Relaxed structures from a DFT study of interstitial H in a stack of amorphous SiO2 between Pt(111) electrodes

They can include metastable forms and reference structures, such as a clean host or a free molecule. Learned potentials proposed many of the starting structures, and made any amorphous part.

A periodic cell (HO76Pt75Si38, net moment 0.4 μB), relaxed in r2SCAN:
190
Lattice="10.0476 0 0 0.3865 10.0402 0 0.9044 -0.2155 30.2441" pbc="T T T"
Pt 4.213 1.449 0.135
Pt 6.833 2.189 0.11
Pt 9.522 2.827 0.098
Pt 0.304 5.539 0.061
Pt 5.726 6.814 0.137
Pt 1.163 8.188 0.093
Pt 3.826 8.811 0.115
Pt 6.567 9.528 0.101
Pt 8.928 0.127 0.172
Pt 1.537 0.768 0.197
Pt 2.327 3.399 0.248
Pt 7.597 4.834 0.186
Pt 8.452 7.503 0.195
Pt 8.559 1.735 2.316
Pt 10.092 6.968 2.325
Pt 5.835 1.003 2.38
Pt 3.89 3.014 2.434
Pt 6.535 3.698 2.402
Pt 1.971 5.024 2.403
Pt 4.648 5.687 2.4
Pt 2.765 7.664 2.364
Pt 5.463 8.383 2.379
Pt 8.168 9.041 2.44
Pt 3.117 0.317 2.462
Pt 1.183 2.341 2.486
Pt 9.293 4.365 2.454
Pt 7.339 6.347 2.479
Pt 0.811 9.664 2.469
Pt 7.434 0.564 4.605
Pt 5.457 2.565 4.628
Pt 1.608 6.587 4.607
Pt 5.1 9.936 4.636
Pt 10.113 1.194 4.709
Pt 2.738 1.866 4.743
Pt 8.178 3.211 4.668
Pt 0.838 3.895 4.7
Pt 3.546 4.583 4.67
Pt 6.255 5.231 4.744
Pt 8.941 5.884 4.709
Pt 4.309 7.258 4.676
Pt 7.01 7.911 4.674
Pt 9.719 8.53 4.658
Pt 2.362 9.271 4.716
Pt 8.947 0.08 6.894
Pt 4.316 1.445 6.915
Pt 7.021 2.118 6.861
Pt 9.737 2.768 6.933
Pt 2.381 3.439 6.939
Pt 5.086 4.128 6.943
Pt 0.474 5.447 6.91
Pt 3.188 6.114 6.935
Pt 8.536 7.429 6.942
Pt 1.214 8.119 6.897
Pt 3.925 8.816 6.895
Pt 6.628 9.469 6.873
Pt 7.817 4.788 7.044
Pt 5.855 6.796 7.001
Pt 1.633 0.779 7.155
Pt 5.91 1.025 9.122
Pt 5.461 8.278 9.145
Pt 8.536 1.602 9.177
Pt 3.914 2.976 9.203
Pt 6.572 3.622 9.241
Pt 9.214 4.321 9.241
Pt 2.045 5.047 9.168
Pt 10.071 6.976 9.199
Pt 2.71 7.644 9.184
Pt 8.166 9 9.185
Pt 3.084 0.245 9.321
Pt 1.182 2.228 9.316
Pt 0.743 9.585 9.271
Pt 7.38 6.346 9.432
Pt 4.663 5.606 9.467
O 10.501 3.598 10.764
O 4.916 9.517 10.791
Si 6.006 6.043 11.295
O 5.489 7.285 12.179
Si 10.117 3.306 12.34
O 6.584 4.937 12.297
Si 5.088 8.859 12.291
O 9.445 1.853 12.524
O 9.087 4.459 12.804
O 3.686 9.002 13.032
O 6.296 9.586 13.049
O 1.492 3.265 13.114
O 1.057 0.135 13.519
Si 7.63 4.59 13.511
O 8.819 9.807 13.707
Si 9.663 0.814 13.768
O 3.809 4.524 13.992
O 7.18 3.167 14.106
Si 2.185 4.195 14.226
O 1.36 5.567 14.211
Si 2.611 9.298 14.192
Si 7.32 9.648 14.307
O 7.523 5.754 14.613
O 1.968 7.951 14.726
O 6.488 0.881 15.191
O 9.687 1.517 15.202
O 7.239 8.291 15.182
Si 1.084 6.732 15.283
O 9.609 7.208 15.317
O 2.992 -0.06 15.446
Si 6.683 2.457 15.485
Si 4.074 4.152 15.59
Si 8.052 6.939 15.59
O 2.544 3.51 15.693
O 5.277 3.148 15.892
O 9.813 4.112 15.855
Si 9.428 2.666 16.351
O 4.155 5.49 16.496
O 7.799 2.632 16.636
O 1.659 6.394 16.754
Si 3.522 9.572 17.009
O 7.84 6.611 17.152
O 3.73 7.982 17.224
Si 3.162 6.468 17.339
O 4.451 0.287 17.578
O 10.203 2.095 17.67
O 1.812 0.01 17.798
O 6.173 5.012 18.359
Si 10.624 0.773 18.469
Si 7.058 6.368 18.541
O 5.551 2.454 18.662
H 6.198 7.521 18.817
O 9.721 9.8 18.778
Si 4.949 0.982 18.93
O 3.095 5.991 18.869
Si 5.841 3.842 19.42
O 6.09 0.093 19.707
O 3.672 1.136 19.942
O 7.994 6.118 19.879
O 0.743 1.042 20.112
O 4.536 4.278 20.282
Si 3.372 5.398 20.332
Si 9.405 0.194 20.372
O 7.143 3.7 20.386
O 8.185 1.182 20.82
O 2.044 4.707 20.947
Si 7.983 4.937 21.015
Si 6.713 0.587 21.145
O 3.828 6.63 21.269
O 9.498 4.567 21.433
O 9.796 8.99 21.427
Si 3.989 0.78 21.483
O 4.393 9.209 21.592
O 5.479 1.433 21.785
Si 0.896 4.859 22.072
Si 4.229 7.785 22.306
O 7.408 9.526 22.29
O 7.153 5.32 22.363
O 2.982 1.375 22.578
O 0.997 6.367 22.694
Si 8.812 8.855 22.729
O 5.642 7.4 22.968
O 8.337 7.396 23.248
O 1.18 3.862 23.343
Si 6.947 6.552 23.372
O 3.032 7.935 23.408
Si 1.904 6.901 23.931
O 9.619 9.546 23.966
Si 3.196 1.453 24.167
O 3.406 3.023 24.565
Si 2.163 4.083 24.62
O 2.685 5.618 24.571
O 4.346 0.402 24.675
O 1.836 1.015 24.927
O 6.691 6.077 24.915
O 10.981 7.573 25.037
Si 9.998 8.823 25.375
O 4.844 7.808 25.689
O 1.374 3.893 26.033
Si 4.826 9.419 25.954
O 8.583 8.472 26.05
Si 5.84 6.611 26.187
Si 1.728 0.492 26.455
O 10.791 9.7 26.489
O 6.242 9.725 26.689
O 3.472 9.707 26.823
O 5.066 5.389 26.921
Si 7.455 8.73 27.177
O 6.782 7.249 27.353
O 1.637 1.721 27.498
Si 1.805 3.329 27.483
O 3.376 3.689 27.746
Si 4.506 4.732 28.29
O 8.163 9.318 28.476
O 10.923 3.918 28.68
Pt 5.847 3.939 30.042
Pt 3.931 5.959 30.152

A periodic cell (HO76Pt75Si38), relaxed in r2SCAN:
190
Lattice="10.0476 0 0 0.3865 10.0402 0 0.9044 -0.2155 30.2441" pbc="T T T"
Pt 4.036 1.732 0.046
Pt 6.71 2.468 0.003
Pt 9.412 3.09 0.025
Pt 1.046 8.412 0.017
Pt 1.389 1.013 0.133
Pt 7.466 5.096 0.118
Pt 0.24 5.754 0.092
Pt 8.426 7.743 0.096
Pt 3.693 9.044 0.074
Pt 6.386 9.884 0.074
Pt 8.753 0.401 0.154
Pt 2.122 3.7 0.167
Pt 5.491 6.963 0.169
Pt 5.632 1.242 2.274
Pt 8.325 2 2.274
Pt 3.683 3.263 2.345
Pt 6.316 3.968 2.301
Pt 9.824 7.299 2.308
Pt 2.555 7.894 2.28
Pt 2.926 0.56 2.381
Pt 0.961 2.602 2.386
Pt 9.072 4.652 2.371
Pt 1.754 5.295 2.35
Pt 4.432 5.925 2.355
Pt 7.125 6.617 2.423
Pt 5.247 8.606 2.378
Pt 7.931 9.299 2.39
Pt 0.609 9.926 2.388
Pt 5.234 2.82 4.53
Pt 1.367 6.854 4.536
Pt 4.48 0.156 4.581
Pt 7.172 0.83 4.567
Pt 9.856 1.47 4.609
Pt 2.504 2.135 4.625
Pt 7.929 3.491 4.573
Pt 0.588 4.159 4.61
Pt 3.312 4.83 4.582
Pt 4.077 7.499 4.641
Pt 9.478 8.822 4.616
Pt 2.138 9.522 4.62
Pt 6.023 5.489 4.713
Pt 8.71 6.156 4.665
Pt 6.781 8.165 4.653
Pt 8.693 0.326 6.822
Pt 4.075 1.715 6.814
Pt 6.769 2.405 6.79
Pt 9.475 3.046 6.832
Pt 2.141 3.699 6.843
Pt 1.004 8.355 6.825
Pt 3.708 9.06 6.832
Pt 6.394 9.722 6.833
Pt 1.342 1.034 6.931
Pt 4.847 4.398 6.893
Pt 10.308 5.703 6.851
Pt 2.984 6.367 6.875
Pt 8.308 7.674 6.922
Pt 7.578 5.06 6.992
Pt 5.627 7.051 7.006
Pt 2.884 0.513 9.09
Pt 5.648 1.251 9.056
Pt 8.293 1.833 9.073
Pt 0.969 2.431 9.129
Pt 3.694 3.233 9.117
Pt 9.012 4.548 9.15
Pt 1.868 5.309 9.087
Pt 9.879 7.213 9.148
Pt 2.524 7.912 9.14
Pt 7.963 9.24 9.138
Pt 6.359 3.844 9.198
Pt 5.248 8.554 9.157
Pt 10.601 9.83 9.16
Pt 4.489 5.843 9.527
Pt 7.196 6.588 9.459
O 10.344 3.658 10.715
O 5.046 9.584 10.937
Si 5.918 6.144 11.318
Si 10.162 3.328 12.263
O 6.559 5.016 12.332
O 5.417 7.307 12.358
Si 5.308 8.935 12.361
O 9.664 1.833 12.671
O 9.111 4.404 12.878
O 1.602 3.371 12.973
O 6.737 9.446 12.984
O 4.069 9.417 13.322
Si 7.632 4.646 13.47
O 3.826 4.66 14.018
Si 9.885 1.115 14.099
O 1.27 0.358 14.163
O 7.19 3.266 14.214
Si 2.229 4.209 14.161
O 2.113 7.843 14.155
O 8.623 0.124 14.319
Si 2.824 9.286 14.303
O 1.214 5.43 14.385
Si 7.441 9.731 14.392
O 7.684 5.824 14.597
Si 1.195 6.88 15.045
O 6.211 0.907 15.064
O 9.745 7.418 15.135
O 9.916 2.267 15.285
O 7.355 8.391 15.321
Si 6.597 2.418 15.447
Si 8.22 7.042 15.508
Si 4.081 4.195 15.581
O 2.57 3.519 15.651
O 3.451 9.322 15.804
O 5.261 3.192 15.94
O 4.183 5.511 16.544
O 7.697 2.274 16.642
O 1.787 6.763 16.568
Si 9.277 2.629 16.728
O 8.184 6.592 17.074
O 9.303 4.194 17.21
Si 3.108 6.373 17.376
Si 3.617 9.302 17.374
O 4.604 -0.003 17.788
O 10.072 1.779 17.859
Si 8.269 5.241 17.931
O 6.756 4.617 18.023
O 3.75 7.762 17.972
O 1.944 -0.045 18.051
O 5.656 2.265 18.623
Si 0.638 0.575 18.722
O 2.744 5.5 18.706
Si 5.141 0.809 19.054
O 9.897 9.521 19.135
Si 6.171 3.67 19.187
O 8.679 5.531 19.497
H 3.911 7.351 19.848
O 6.312 -0.004 19.858
O 4.902 4.408 19.915
O 3.876 1.012 20.079
Si 3.492 5.129 20.064
O 7.377 3.429 20.247
O 0.876 0.927 20.34
O 3.898 6.746 20.633
Si 9.597 0.016 20.702
Si 8.443 4.544 20.785
O 8.378 1.028 21.096
O 2.525 4.427 21.1
O 9.909 4 21.207
Si 6.894 0.437 21.335
Si 4.189 0.608 21.607
O 4.631 9.012 21.618
O 9.986 8.851 21.791
O 5.651 1.286 21.945
Si 1.175 4.404 22.044
O 7.722 5.128 22.103
Si 4.438 7.525 22.129
O 7.52 9.33 22.448
O 5.812 6.817 22.457
O 3.156 1.063 22.711
O 1.062 5.912 22.655
Si 8.893 8.676 23.019
O 3.213 7.347 23.121
Si 7.134 6.169 23.182
O 1.44 3.384 23.252
O 8.368 7.198 23.408
Si 2.023 6.49 23.847
Si 3.459 1.127 24.304
O 9.601 9.328 24.316
Si 2.275 3.663 24.637
O 2.725 5.228 24.57
O 6.609 5.556 24.581
O 4.707 0.169 24.741
O 3.598 2.705 24.656
O 1.178 7.377 24.863
O 2.143 0.54 25.009
O 5.132 7.554 25.365
Si 10.266 8.494 25.569
O 1.304 3.344 25.861
Si 5.881 6.191 25.92
Si 5.194 9.084 25.948
O 9.03 7.914 26.38
Si 2.099 0.098 26.582
O 11.171 9.283 26.642
O 4.886 5.19 26.677
O 6.634 9.204 26.678
O 3.869 9.319 26.866
O 6.967 6.627 27.018
Si 7.679 8.062 27.257
Si 1.683 2.994 27.423
O 2.047 1.396 27.507
O 3.093 3.776 27.641
Si 4.287 4.759 28.165
O 10.474 3.367 28.304
O 8.013 8.347 28.785
Pt 5.679 4.132 29.906
Pt 3.768 6.182 29.91

A periodic cell (HO76Pt75Si38, net moment 1 μB), relaxed in r2SCAN:
190
Lattice="10.0476 0 0 0.3865 10.0402 0 0.9044 -0.2155 30.2441" pbc="T T T"
Pt 0.319 5.522 0.038
Pt 1.167 8.173 0.048
Pt 4.208 1.442 0.098
Pt 6.833 2.174 0.077
Pt 9.516 2.804 0.094
Pt 5.722 6.797 0.129
Pt 3.827 8.799 0.074
Pt 6.559 9.532 0.09
Pt 8.924 0.115 0.163
Pt 1.536 0.759 0.167
Pt 2.337 3.401 0.226
Pt 7.604 4.822 0.168
Pt 8.465 7.492 0.169
Pt 5.804 0.989 2.338
Pt 8.523 1.734 2.301
Pt 10.057 6.975 2.296
Pt 2.733 7.654 2.31
Pt 3.087 0.31 2.423
Pt 3.867 3.004 2.406
Pt 6.507 3.697 2.377
Pt 9.26 4.371 2.429
Pt 1.941 5.02 2.365
Pt 4.612 5.675 2.371
Pt 5.419 8.369 2.372
Pt 8.13 9.038 2.422
Pt 0.781 9.661 2.435
Pt 1.152 2.339 2.451
Pt 7.303 6.351 2.456
Pt 7.381 0.575 4.583
Pt 5.412 2.573 4.597
Pt 8.12 3.225 4.644
Pt 3.494 4.585 4.634
Pt 1.553 6.591 4.56
Pt 4.251 7.265 4.64
Pt 9.669 8.539 4.629
Pt 5.05 9.948 4.605
Pt 10.064 1.203 4.676
Pt 2.687 1.875 4.7
Pt 0.783 3.904 4.66
Pt 6.195 5.246 4.726
Pt 8.883 5.896 4.683
Pt 6.958 7.922 4.655
Pt 2.313 9.274 4.671
Pt 6.952 2.147 6.84
Pt 6.567 9.492 6.848
Pt 8.882 0.097 6.86
Pt 4.253 1.467 6.876
Pt 9.665 2.799 6.889
Pt 2.316 3.461 6.895
Pt 5.014 4.155 6.923
Pt 10.456 5.467 6.872
Pt 3.13 6.141 6.889
Pt 8.47 7.447 6.922
Pt 1.156 8.13 6.858
Pt 3.871 8.836 6.859
Pt 7.734 4.825 7.021
Pt 5.791 6.818 6.979
Pt 1.562 0.791 7.088
Pt 5.85 1.062 9.092
Pt 8.472 1.633 9.131
Pt 1.982 5.089 9.114
Pt 2.646 7.683 9.147
Pt 5.398 8.297 9.115
Pt 3.015 0.286 9.25
Pt 1.113 2.252 9.236
Pt 3.845 3.01 9.162
Pt 6.5 3.664 9.224
Pt 9.128 4.363 9.184
Pt 10.001 7.005 9.169
Pt 8.102 9.029 9.158
Pt 0.676 9.611 9.227
Pt 4.588 5.636 9.464
Pt 7.303 6.385 9.471
O 10.428 3.632 10.702
O 4.907 9.638 10.746
Si 5.868 6.17 11.292
O 5.267 7.39 12.187
Si 5.083 9.011 12.239
Si 10.083 3.382 12.261
O 6.44 5.092 12.361
O 9.54 1.892 12.576
O 8.98 4.456 12.759
O 6.466 9.554 12.9
O 1.477 3.464 13.023
O 3.748 9.429 13.053
Si 7.548 4.708 13.475
Si 9.686 1.171 14.022
O 1.039 0.369 14.056
O 3.641 4.786 14.13
O 8.408 0.191 14.155
O 7.074 3.348 14.215
Si 2.056 4.305 14.246
Si 2.66 9.384 14.24
O 2.047 7.895 14.332
Si 7.234 9.804 14.304
O 1.02 5.517 14.441
O 7.663 5.91 14.548
O 6.044 0.99 14.983
O 9.709 2.344 15.175
Si 1.064 6.945 15.178
O 9.633 7.559 15.208
O 7.19 8.446 15.198
Si 6.444 2.482 15.436
Si 8.101 7.141 15.504
O 3.462 9.714 15.595
O 2.386 3.541 15.687
Si 3.894 4.239 15.681
O 5.105 3.235 15.922
O 7.557 2.304 16.602
Si 9.123 2.732 16.656
O 3.989 5.472 16.712
O 1.614 6.74 16.685
O 9.101 4.299 17.125
O 7.985 6.682 17.053
Si 3.575 9.496 17.177
Si 3.006 6.515 17.475
O 3.747 7.943 17.581
O 4.524 0.209 17.667
O 10.013 1.922 17.722
O 1.851 0.065 17.851
Si 8.098 5.332 17.932
O 6.603 4.7 18.054
Si 10.616 0.689 18.557
O 5.615 2.357 18.665
O 2.679 5.913 18.924
O 9.792 9.657 18.921
Si 5.02 0.913 19.013
Si 5.995 3.796 19.257
O 8.561 5.631 19.479
H 6.148 7.324 19.516
O 6.151 0.033 19.81
O 4.676 4.455 19.906
O 3.731 1.106 20.001
O 0.759 1.04 20.173
O 7.199 3.622 20.341
Si 3.38 5.347 20.263
Si 9.458 0.145 20.491
Si 8.243 4.765 20.848
O 8.232 1.142 20.891
O 2.282 4.46 21.055
O 3.852 6.608 21.139
Si 6.762 0.551 21.249
O 9.676 4.269 21.409
Si 4.033 0.72 21.54
O 9.876 8.977 21.571
O 4.448 9.15 21.602
O 5.513 1.394 21.859
Si 1.046 4.622 22.096
O 7.429 5.434 22.08
Si 4.295 7.689 22.241
O 7.482 9.534 22.425
O 3.011 1.275 22.633
O 1.085 6.155 22.668
O 5.733 7.276 22.819
Si 8.882 8.854 22.871
Si 7.06 6.48 23.254
O 8.407 7.387 23.339
O 1.279 3.659 23.387
O 3.113 7.763 23.355
Si 1.987 6.737 23.898
O 9.702 9.519 24.103
Si 3.275 1.321 24.221
O 3.505 2.883 24.628
O 2.758 5.466 24.572
O 4.444 0.268 24.666
Si 2.248 3.928 24.666
O 6.713 5.888 24.742
O 1.932 0.859 24.989
O 11.079 7.455 24.976
Si 10.134 8.689 25.442
O 4.94 7.669 25.585
Si 4.95 9.265 25.93
O 1.42 3.737 26.044
Si 5.902 6.429 26.058
O 8.748 8.258 26.105
Si 1.866 0.339 26.525
O 6.385 9.53 26.634
O 10.957 9.501 26.578
O 5.097 5.241 26.809
O 3.63 9.568 26.845
O 6.866 7.022 27.223
Si 7.552 8.501 27.16
O 1.754 1.584 27.54
Si 1.858 3.204 27.509
O 3.419 3.607 27.733
Si 4.548 4.674 28.236
O 8.208 9.038 28.501
O 10.944 3.817 28.657
Pt 5.863 3.923 30.009
Pt 3.942 5.946 30.068

A periodic cell (HO76Pt75Si38), relaxed in r2SCAN:
190
Lattice="10.0476 0 0 0.3865 10.0402 0 0.9044 -0.2155 30.2441" pbc="T T T"
Pt 4.213 1.462 0.096
Pt 6.841 2.194 0.073
Pt 9.522 2.83 0.097
Pt 0.324 5.552 0.066
Pt 5.729 6.818 0.128
Pt 1.167 8.196 0.062
Pt 3.836 8.824 0.074
Pt 6.576 9.546 0.074
Pt 8.93 0.132 0.168
Pt 1.542 0.782 0.173
Pt 2.331 3.425 0.233
Pt 7.608 4.843 0.173
Pt 8.465 7.505 0.181
Pt 5.815 1.015 2.333
Pt 8.531 1.761 2.301
Pt 10.065 7.007 2.327
Pt 2.744 7.681 2.313
Pt 3.095 0.334 2.422
Pt 3.875 3.027 2.407
Pt 6.513 3.719 2.38
Pt 9.267 4.399 2.436
Pt 1.951 5.05 2.372
Pt 4.623 5.698 2.371
Pt 5.434 8.396 2.362
Pt 8.138 9.062 2.421
Pt 0.787 9.689 2.442
Pt 1.157 2.365 2.454
Pt 7.309 6.371 2.464
Pt 7.389 0.604 4.58
Pt 5.42 2.597 4.599
Pt 8.128 3.254 4.644
Pt 3.509 4.61 4.636
Pt 1.572 6.619 4.574
Pt 4.27 7.293 4.632
Pt 9.676 8.566 4.64
Pt 5.063 9.973 4.599
Pt 10.071 1.233 4.677
Pt 2.698 1.902 4.696
Pt 0.795 3.934 4.661
Pt 6.207 5.27 4.739
Pt 8.894 5.922 4.696
Pt 6.972 7.949 4.656
Pt 2.323 9.301 4.674
Pt 6.963 2.181 6.84
Pt 6.582 9.517 6.848
Pt 8.889 0.122 6.859
Pt 4.265 1.491 6.871
Pt 9.672 2.833 6.885
Pt 2.331 3.487 6.892
Pt 5.028 4.179 6.936
Pt 0.427 5.497 6.879
Pt 3.156 6.169 6.887
Pt 8.482 7.47 6.939
Pt 1.171 8.154 6.866
Pt 3.894 8.857 6.854
Pt 7.747 4.855 7.035
Pt 5.811 6.837 6.98
Pt 1.563 0.813 7.066
Pt 5.868 1.088 9.083
Pt 8.488 1.655 9.127
Pt 1.999 5.111 9.108
Pt 2.67 7.705 9.148
Pt 5.42 8.302 9.11
Pt 3.028 0.31 9.213
Pt 1.126 2.274 9.214
Pt 3.859 3.027 9.164
Pt 6.519 3.684 9.248
Pt 9.149 4.385 9.184
Pt 10.026 7.027 9.184
Pt 8.118 9.052 9.164
Pt 0.693 9.634 9.231
Pt 4.6 5.647 9.496
Pt 7.338 6.405 9.513
O 10.425 3.634 10.749
O 4.957 9.668 10.761
Si 5.898 6.186 11.291
O 5.311 7.402 12.234
Si 5.117 9.015 12.213
Si 10.072 3.341 12.267
O 6.447 5.144 12.453
O 9.5 1.858 12.607
O 8.992 4.413 12.857
O 6.49 9.564 12.938
O 1.453 3.363 13.084
O 3.789 9.453 13.056
Si 7.534 4.638 13.497
Si 9.7 1.144 14.033
O 1.054 0.351 14.093
O 3.654 4.702 14.133
O 8.433 0.152 14.242
O 7.041 3.275 14.225
O 2.055 7.874 14.25
Si 2.686 9.365 14.202
Si 2.067 4.232 14.253
Si 7.248 9.795 14.32
O 1.057 5.474 14.446
O 7.673 5.757 14.726
O 6.066 0.928 15.092
Si 1.132 6.915 15.127
O 9.719 2.316 15.203
O 9.672 7.505 15.204
O 7.217 8.395 15.214
Si 8.145 7.111 15.395
Si 6.437 2.446 15.473
O 3.471 9.619 15.589
O 2.388 3.525 15.734
Si 3.9 4.205 15.692
O 5.104 3.2 15.974
O 7.562 2.331 16.646
Si 9.137 2.698 16.663
O 4.023 5.473 16.688
O 1.661 6.775 16.651
O 9.13 4.295 17.144
O 8.093 6.736 17.146
Si 3.574 9.459 17.17
Si 3.037 6.501 17.463
O 3.786 7.921 17.63
O 4.498 0.22 17.65
H 8.287 7.51 17.709
O 1.822 0.009 17.81
O 10.006 1.909 17.759
Si 8.135 5.218 18.021
O 6.611 4.715 18.053
Si 10.6 0.63 18.535
O 5.601 2.355 18.673
O 2.665 5.858 18.884
O 9.751 9.596 18.858
Si 4.992 0.904 19.007
Si 5.982 3.788 19.265
O 8.561 5.65 19.521
O 6.127 -0.001 19.772
O 4.692 4.485 19.908
O 3.705 1.094 19.988
O 0.736 0.93 20.151
O 7.228 3.613 20.299
Si 3.366 5.355 20.254
Si 9.416 0.066 20.453
O 8.21 1.091 20.835
Si 8.243 4.737 20.904
O 2.285 4.458 21.048
O 3.821 6.653 21.073
Si 6.738 0.515 21.221
O 9.689 4.248 21.399
Si 4.015 0.723 21.536
O 9.802 8.883 21.502
O 4.454 9.155 21.601
O 5.509 1.397 21.805
Si 1.057 4.614 22.109
O 7.398 5.368 22.113
Si 4.272 7.689 22.226
O 7.453 9.506 22.398
O 2.995 1.3 22.607
O 1.071 6.151 22.651
O 5.706 7.224 22.768
Si 8.849 8.808 22.847
Si 7.018 6.445 23.277
O 8.37 7.345 23.303
O 3.083 7.76 23.322
O 1.283 3.65 23.384
Si 1.968 6.735 23.896
O 9.707 9.488 24.031
Si 3.253 1.329 24.207
O 2.754 5.467 24.543
O 4.412 0.255 24.608
O 3.509 2.888 24.602
Si 2.25 3.927 24.679
O 6.677 5.877 24.753
O 1.903 0.88 24.958
O 11.05 7.448 24.959
Si 10.108 8.695 25.418
O 4.92 7.67 25.547
Si 4.923 9.267 25.896
O 1.409 3.743 26.033
O 8.7 8.297 26.042
Si 5.875 6.442 26.082
Si 1.84 0.358 26.503
O 10.929 9.521 26.531
O 6.356 9.558 26.573
O 5.079 5.26 26.824
O 3.597 9.569 26.792
Si 7.53 8.552 27.14
O 6.854 7.067 27.206
O 1.742 1.597 27.51
Si 1.847 3.22 27.517
O 3.41 3.625 27.692
Si 4.53 4.677 28.263
O 8.187 9.138 28.444
O 10.921 3.831 28.636
Pt 5.864 3.936 30.011
Pt 3.94 5.97 30.072

A periodic cell (HO76Pt75Si38), relaxed in r2SCAN:
190
Lattice="10.0476 0 0 0.3865 10.0402 0 0.9044 -0.2155 30.2441" pbc="T T T"
Pt 4.21 1.452 0.092
Pt 6.839 2.184 0.072
Pt 9.52 2.821 0.096
Pt 0.319 5.546 0.064
Pt 5.727 6.807 0.123
Pt 1.165 8.19 0.055
Pt 3.834 8.817 0.067
Pt 6.576 9.534 0.074
Pt 8.93 0.122 0.165
Pt 1.54 0.775 0.169
Pt 2.328 3.417 0.228
Pt 7.604 4.833 0.169
Pt 8.46 7.495 0.179
Pt 5.811 1.011 2.334
Pt 8.528 1.753 2.299
Pt 10.066 6.999 2.323
Pt 2.744 7.672 2.308
Pt 3.093 0.325 2.418
Pt 3.872 3.018 2.404
Pt 6.511 3.711 2.378
Pt 9.266 4.392 2.431
Pt 1.95 5.041 2.368
Pt 4.621 5.689 2.366
Pt 5.433 8.39 2.353
Pt 8.136 9.054 2.418
Pt 0.785 9.681 2.438
Pt 1.155 2.356 2.451
Pt 7.306 6.362 2.46
Pt 7.389 0.596 4.576
Pt 5.418 2.588 4.596
Pt 8.128 3.246 4.64
Pt 3.506 4.601 4.631
Pt 1.571 6.61 4.569
Pt 4.267 7.284 4.626
Pt 9.673 8.557 4.634
Pt 5.061 9.963 4.595
Pt 10.07 1.223 4.674
Pt 2.695 1.891 4.693
Pt 0.794 3.926 4.656
Pt 6.205 5.261 4.732
Pt 8.891 5.915 4.69
Pt 6.967 7.941 4.651
Pt 2.32 9.29 4.668
Pt 6.963 2.171 6.833
Pt 3.887 8.848 6.847
Pt 6.578 9.51 6.842
Pt 8.887 0.114 6.856
Pt 4.262 1.48 6.868
Pt 9.673 2.822 6.882
Pt 2.327 3.476 6.887
Pt 5.025 4.169 6.927
Pt 0.422 5.488 6.871
Pt 3.149 6.158 6.882
Pt 8.477 7.463 6.931
Pt 1.165 8.145 6.861
Pt 7.742 4.844 7.024
Pt 5.805 6.83 6.972
Pt 1.563 0.801 7.066
Pt 5.862 1.079 9.078
Pt 8.481 1.648 9.124
Pt 1.991 5.102 9.103
Pt 2.66 7.696 9.141
Pt 5.41 8.3 9.104
Pt 3.021 0.297 9.218
Pt 1.124 2.261 9.212
Pt 3.855 3.018 9.158
Pt 6.511 3.676 9.235
Pt 9.142 4.377 9.175
Pt 10.017 7.019 9.176
Pt 8.109 9.046 9.158
Pt 0.684 9.624 9.227
Pt 4.593 5.643 9.472
Pt 7.327 6.399 9.488
O 10.443 3.632 10.721
O 4.911 9.647 10.754
Si 5.887 6.176 11.272
Si 10.083 3.359 12.247
O 5.306 7.389 12.216
Si 5.105 9.002 12.211
O 6.435 5.105 12.394
O 9.521 1.875 12.588
O 8.996 4.432 12.8
O 6.48 9.572 12.898
O 1.461 3.403 13.064
O 3.788 9.424 13.076
Si 7.548 4.683 13.46
Si 9.696 1.141 14.008
O 1.041 0.331 14.058
O 3.646 4.744 14.134
O 8.416 0.173 14.196
O 7.075 3.321 14.22
Si 2.059 4.263 14.25
Si 2.683 9.368 14.223
O 2.091 7.869 14.345
Si 7.237 9.795 14.29
O 1.037 5.488 14.466
O 7.684 5.843 14.606
O 6.053 0.96 15.027
O 9.729 2.298 15.198
Si 1.091 6.928 15.164
O 9.658 7.548 15.191
O 7.196 8.423 15.182
Si 6.444 2.462 15.43
Si 8.123 7.137 15.45
O 3.449 9.712 15.607
O 2.394 3.524 15.714
Si 3.9 4.216 15.679
O 5.12 3.227 15.954
O 7.552 2.322 16.623
Si 9.13 2.675 16.651
O 4.004 5.461 16.709
O 1.609 6.734 16.697
O 8.032 6.699 17.045
O 9.123 4.263 17.159
Si 3.579 9.481 17.174
Si 3.016 6.503 17.459
O 3.757 7.928 17.592
O 4.527 0.198 17.672
O 10 1.901 17.759
Si 8.063 5.299 17.792
O 1.86 0.039 17.878
O 6.597 4.727 18.067
Si 10.619 0.657 18.567
O 5.632 2.343 18.693
O 2.685 5.885 18.913
O 9.791 9.618 18.924
Si 5.021 0.887 19.02
Si 5.991 3.786 19.25
O 8.529 5.714 19.485
H 9.169 6.442 19.56
O 6.155 0.005 19.813
O 4.723 4.484 19.934
O 3.735 1.097 20.002
O 0.743 1.009 20.186
O 7.274 3.643 20.264
Si 3.402 5.368 20.262
Si 9.44 0.12 20.492
O 8.221 1.126 20.9
Si 8.233 4.699 20.979
O 2.322 4.464 21.059
O 3.857 6.652 21.101
Si 6.75 0.526 21.26
O 9.732 4.326 21.349
O 9.821 8.914 21.527
Si 4.031 0.73 21.55
O 4.483 9.161 21.623
O 5.52 1.41 21.841
Si 1.103 4.638 22.114
O 7.403 5.34 22.168
Si 4.299 7.698 22.248
O 7.466 9.514 22.435
O 2.99 1.294 22.609
O 1.102 6.175 22.644
O 5.736 7.228 22.787
Si 8.869 8.826 22.872
Si 7.04 6.462 23.32
O 8.404 7.339 23.281
O 3.111 7.765 23.345
O 1.268 3.663 23.382
Si 1.99 6.743 23.911
O 9.72 9.492 24.062
Si 3.244 1.319 24.212
O 2.757 5.459 24.543
O 4.409 0.25 24.605
O 3.494 2.882 24.598
Si 2.24 3.922 24.687
O 6.713 5.899 24.793
O 1.899 0.864 24.965
O 11.06 7.446 24.966
Si 10.121 8.689 25.446
O 4.929 7.671 25.562
Si 4.934 9.272 25.9
O 1.387 3.737 26.028
Si 5.886 6.455 26.12
O 8.71 8.279 26.051
Si 1.85 0.356 26.519
O 10.945 9.506 26.558
O 6.376 9.569 26.55
O 5.099 5.259 26.838
O 3.613 9.578 26.801
O 6.855 7.092 27.241
Si 7.542 8.572 27.151
O 1.744 1.604 27.509
Si 1.842 3.228 27.519
O 3.403 3.643 27.659
Si 4.527 4.67 28.271
O 8.196 9.192 28.436
O 10.914 3.837 28.631
Pt 5.861 3.923 30.009
Pt 3.935 5.964 30.072
